Relaxed structures: P6/mmm BaAg5(11-21) on F-43m BeS(110)

2 cells of BaAg5(11-21) on 6 of BeS(110), with [1-100] along [001]; the film is strained by −3.6% and −4.3% in the plane and +4.7% along its normal. The learned potential PET-MAD placed the film on the substrate, for up to three pairs of terminations. DFT then relaxed up to 6 Å on each side of the interface, with the rest of the substrate held and the rest of the film rigid, and the same atoms of each slab alone.

The interface (50 Ag, 10 Ba, 66 Be and 66 S atoms), relaxed in r2SCAN+rVV10:
192
Lattice="0 9.7294 0 -10.3196 0 0 0 0 44.8" pbc="T T F"
S -8.602 3.59 7.08
S -5.162 3.59 7.08
S -1.722 3.59 7.08
S -8.602 8.455 7.08
S -5.162 8.455 7.08
S -1.722 8.455 7.08
Be -6.882 4.526 7.571
Be -3.442 4.526 7.571
Be -0.002 4.526 7.571
Be -6.882 9.39 7.571
Be -3.442 9.39 7.571
Be -0.002 9.39 7.571
Be -8.598 2.434 8.83
Be -5.158 2.434 8.83
Be -1.718 2.434 8.83
Be -8.598 7.299 8.83
Be -5.158 7.299 8.83
Be -1.718 7.299 8.83
S -10.318 1.22 8.888
S -6.878 1.22 8.888
S -3.438 1.22 8.888
S -10.318 6.085 8.888
S -6.878 6.085 8.888
S -3.438 6.085 8.888
S -8.599 3.641 10.586
S -5.159 3.641 10.586
S -1.72 3.641 10.586
Be -6.879 4.861 10.616
Be -3.439 4.861 10.616
Be 0.001 4.861 10.616
S -8.599 8.506 10.586
S -5.159 8.506 10.586
S -1.72 8.506 10.586
Be -6.879 9.726 10.616
Be -3.439 9.726 10.616
Be 0.001 9.726 10.616
S -6.88 1.216 12.309
S -3.44 1.216 12.309
S 0 1.216 12.309
Be -8.6 2.432 12.309
Be -5.16 2.432 12.309
Be -1.72 2.432 12.309
S -6.88 6.081 12.309
S -3.44 6.081 12.309
S 0 6.081 12.309
Be -8.6 7.297 12.309
Be -5.16 7.297 12.309
Be -1.72 7.297 12.309
Be -6.88 0 14.029
Be -3.44 0 14.029
Be 0 0 14.029
S -8.6 3.649 14.029
S -5.16 3.649 14.029
S -1.72 3.649 14.029
Be -6.88 4.865 14.029
Be -3.44 4.865 14.029
Be 0 4.865 14.029
S -8.6 8.513 14.029
S -5.16 8.513 14.029
S -1.72 8.513 14.029
S -6.88 1.216 15.749
S -3.44 1.216 15.749
S 0 1.216 15.749
Be -8.6 2.432 15.749
Be -5.16 2.432 15.749
Be -1.72 2.432 15.749
S -6.88 6.081 15.749
S -3.44 6.081 15.749
S 0 6.081 15.749
Be -8.6 7.297 15.749
Be -5.16 7.297 15.749
Be -1.72 7.297 15.749
Be -6.88 0 17.469
Be -3.44 0 17.469
Be 0 0 17.469
S -8.6 3.649 17.469
S -5.16 3.649 17.469
S -1.72 3.649 17.469
Be -6.88 4.865 17.469
Be -3.44 4.865 17.469
Be 0 4.865 17.469
S -8.6 8.513 17.469
S -5.16 8.513 17.469
S -1.72 8.513 17.469
S -6.88 1.216 19.189
S -3.44 1.216 19.189
S 0 1.216 19.189
Be -8.6 2.432 19.189
Be -5.16 2.432 19.189
Be -1.72 2.432 19.189
S -6.88 6.081 19.189
S -3.44 6.081 19.189
S 0 6.081 19.189
Be -8.6 7.297 19.189
Be -5.16 7.297 19.189
Be -1.72 7.297 19.189
Be -6.877 0.008 20.937
S -5.159 3.648 20.905
S -1.723 3.644 20.907
S -8.593 3.651 20.894
Be -0.003 4.849 20.88
Be -6.867 4.868 20.896
Be -3.444 4.877 20.939
S -8.597 8.504 20.907
S -5.16 8.505 20.922
S -1.718 8.51 20.89
Be -10.311 9.722 20.898
Be -3.448 9.714 20.871
S -10.304 1.219 22.629
S -3.445 1.23 22.589
Be -8.576 2.428 22.611
Be -5.183 2.438 22.634
Be -1.722 2.422 22.638
S -6.856 6.107 22.634
S -0.011 6.069 22.62
Be -8.591 7.292 22.634
Be -1.734 7.277 22.597
S -6.886 1.21 22.678
S -3.438 6.08 22.692
Be -5.135 7.337 22.706
Be -0.072 4.5 23.925
Be -3.446 9.404 23.874
Be -6.853 4.621 24.02
Be -10.278 9.514 24.095
S -8.604 3.655 24.339
S -1.703 8.486 24.311
S -1.741 3.512 24.393
S -5.133 3.638 24.351
Be -3.371 4.816 24.43
S -8.593 8.435 24.357
S -5.159 8.569 24.44
Be -6.932 9.727 24.473
Ag -7.694 1.824 26.118
Ag -2.517 6.703 26.096
Ba -4.375 1.826 26.822
Ba -9.486 6.709 26.879
Ag -4.629 5.255 26.973
Ag -9.79 0.355 27.189
Ag -4.579 8.197 27.209
Ag -9.716 3.369 27.347
Ag -1.986 4.389 27.4
Ag -7.124 9.257 27.389
Ag -7.094 4.171 27.509
Ag -1.974 9.021 27.526
Ag -6.442 6.694 28.531
Ag -1.32 1.842 28.557
Ba -3.163 6.645 29.735
Ag -3.219 0.292 29.833
Ba -8.298 1.787 29.808
Ag -3.232 3.333 29.778
Ag -8.369 5.16 29.835
Ag -8.38 8.199 29.758
Ag -5.747 4.312 29.907
Ag -0.622 4.259 29.87
Ag -5.773 9.104 29.869
Ag -0.588 9.168 29.906
Ag -10.219 6.699 31.147
Ag -5.061 1.829 31.15
Ag -6.924 0.23 32.395
Ba -1.762 1.825 32.392
Ag -6.925 3.422 32.394
Ag -9.504 4.259 32.395
Ag -4.345 4.26 32.395
Ag -1.764 5.095 32.395
Ba -6.922 6.69 32.392
Ag -1.766 8.286 32.394
Ag -9.505 9.124 32.395
Ag -4.345 9.123 32.395
Ag -8.759 1.825 33.683
Ag -3.6 6.69 33.683
Ag -0.332 0.29 34.936
Ag -0.333 3.367 34.929
Ag -8.091 4.261 34.942
Ag -2.932 4.26 34.946
Ag -5.492 5.155 34.936
Ag -5.493 8.232 34.929
Ag -8.092 9.125 34.946
Ag -2.932 9.126 34.942
Ba -5.5 1.826 34.956
Ba -0.34 6.691 34.956
Ag -2.213 1.828 36.221
Ag -7.372 6.692 36.221
Ag -6.652 4.236 37.393
Ag -1.494 4.289 37.391
Ag -1.493 9.101 37.393
Ag -6.654 9.154 37.391
Ag -4.13 0.391 37.566
Ag -4.13 3.275 37.562
Ag -9.29 5.256 37.566
Ag -9.29 8.14 37.562
Ba -9.18 1.83 37.717
Ba -4.02 6.695 37.717

The strained slab of P6/mmm BaAg5(11-21) alone (50 Ag and 10 Ba atoms), relaxed in r2SCAN+rVV10:
60
Lattice="0 9.7294 0 -10.3196 0 0 0 0 25.6" pbc="T T F"
Ag -7.646 1.83 7.1
Ag -2.488 6.695 7.1
Ba -4.299 1.831 7.606
Ba -9.46 6.695 7.607
Ag -9.692 0.285 8.053
Ag -9.692 3.375 8.051
Ag -4.532 5.149 8.055
Ag -4.532 8.241 8.052
Ag -7.075 4.212 8.226
Ag -1.914 4.315 8.227
Ag -1.915 9.077 8.227
Ag -7.074 9.179 8.227
Ag -1.239 1.831 9.362
Ag -6.399 6.696 9.362
Ba -8.22 1.832 10.54
Ba -3.06 6.697 10.541
Ag -3.199 0.319 10.578
Ag -3.199 3.345 10.578
Ag -8.359 5.184 10.579
Ag -8.359 8.21 10.578
Ag -0.576 4.222 10.712
Ag -5.736 4.307 10.712
Ag -5.736 9.086 10.712
Ag -0.576 9.172 10.712
Ag -5.017 1.833 11.947
Ag -10.178 6.698 11.946
Ag -6.876 0.237 13.194
Ba -1.714 1.832 13.191
Ag -6.878 3.429 13.193
Ag -9.457 4.266 13.194
Ag -4.298 4.267 13.194
Ag -1.716 5.102 13.194
Ba -6.874 6.697 13.191
Ag -1.718 8.293 13.193
Ag -9.458 9.131 13.194
Ag -4.297 9.13 13.194
Ag -8.712 1.832 14.482
Ag -3.552 6.697 14.482
Ag -0.284 0.297 15.735
Ag -0.286 3.374 15.728
Ag -8.044 4.268 15.741
Ag -2.885 4.267 15.745
Ag -5.444 5.162 15.735
Ag -5.446 8.239 15.728
Ag -8.044 9.132 15.745
Ag -2.884 9.133 15.741
Ba -5.452 1.833 15.755
Ba -0.292 6.698 15.755
Ag -2.165 1.835 17.02
Ag -7.325 6.699 17.02
Ag -6.605 4.243 18.192
Ag -1.446 4.296 18.19
Ag -1.445 9.108 18.192
Ag -6.606 9.161 18.19
Ag -4.083 0.398 18.365
Ag -4.083 3.282 18.361
Ag -9.243 5.263 18.365
Ag -9.242 8.147 18.361
Ba -9.133 1.837 18.516
Ba -3.973 6.702 18.516

The strained slab of P6/mmm BaAg5(11-21) alone (50 Ag and 10 Ba atoms), relaxed in r2SCAN+rVV10:
60
Lattice="0 9.7294 0 -10.3196 0 0 0 0 25.6" pbc="T T F"
Ba -6.967 2.276 7.053
Ba -1.807 7.14 7.051
Ag -1.702 0.826 7.197
Ag -1.701 3.723 7.19
Ag -6.861 5.691 7.193
Ag -6.861 8.589 7.188
Ag -9.499 4.694 7.442
Ag -4.337 4.726 7.441
Ag -9.497 9.59 7.441
Ag -4.34 9.559 7.442
Ag -3.598 2.279 8.585
Ag -8.756 7.143 8.583
Ba -0.335 2.279 9.811
Ba -5.494 7.144 9.809
Ag -0.366 8.662 9.85
Ag -5.526 0.76 9.853
Ag -5.526 3.798 9.852
Ag -8.091 4.716 9.892
Ag -2.931 4.707 9.892
Ag -0.366 5.626 9.851
Ag -8.091 9.571 9.892
Ag -2.931 9.58 9.892
Ag -7.401 2.279 11.155
Ag -2.241 7.144 11.156
Ag -9.237 0.683 12.421
Ba -4.075 2.278 12.418
Ag -9.239 3.874 12.42
Ag -6.659 4.712 12.421
Ag -1.498 4.711 12.421
Ag -4.078 5.548 12.421
Ba -9.235 7.143 12.418
Ag -4.079 8.739 12.42
Ag -6.658 9.576 12.421
Ag -1.499 9.577 12.421
Ag -0.774 2.278 13.677
Ag -5.934 7.143 13.677
Ag -5.23 4.672 14.921
Ag -0.071 4.753 14.92
Ag -0.07 9.537 14.921
Ag -5.231 9.618 14.92
Ag -2.605 0.751 15.021
Ba -7.892 2.279 15.027
Ag -2.607 3.812 15.016
Ag -7.764 5.616 15.021
Ba -2.732 7.144 15.027
Ag -7.767 8.676 15.016
Ag -4.529 2.281 16.249
Ag -9.689 7.146 16.249
Ag -9.022 4.661 17.417
Ag -3.862 4.772 17.414
Ag -3.862 9.526 17.417
Ag -9.022 9.637 17.414
Ag -6.404 0.732 17.528
Ag -6.406 3.842 17.52
Ag -1.244 5.597 17.528
Ag -1.246 8.706 17.52
Ba -1.434 2.282 17.965
Ba -6.594 7.146 17.965
Ag -8.417 2.285 18.54
Ag -3.257 7.15 18.54
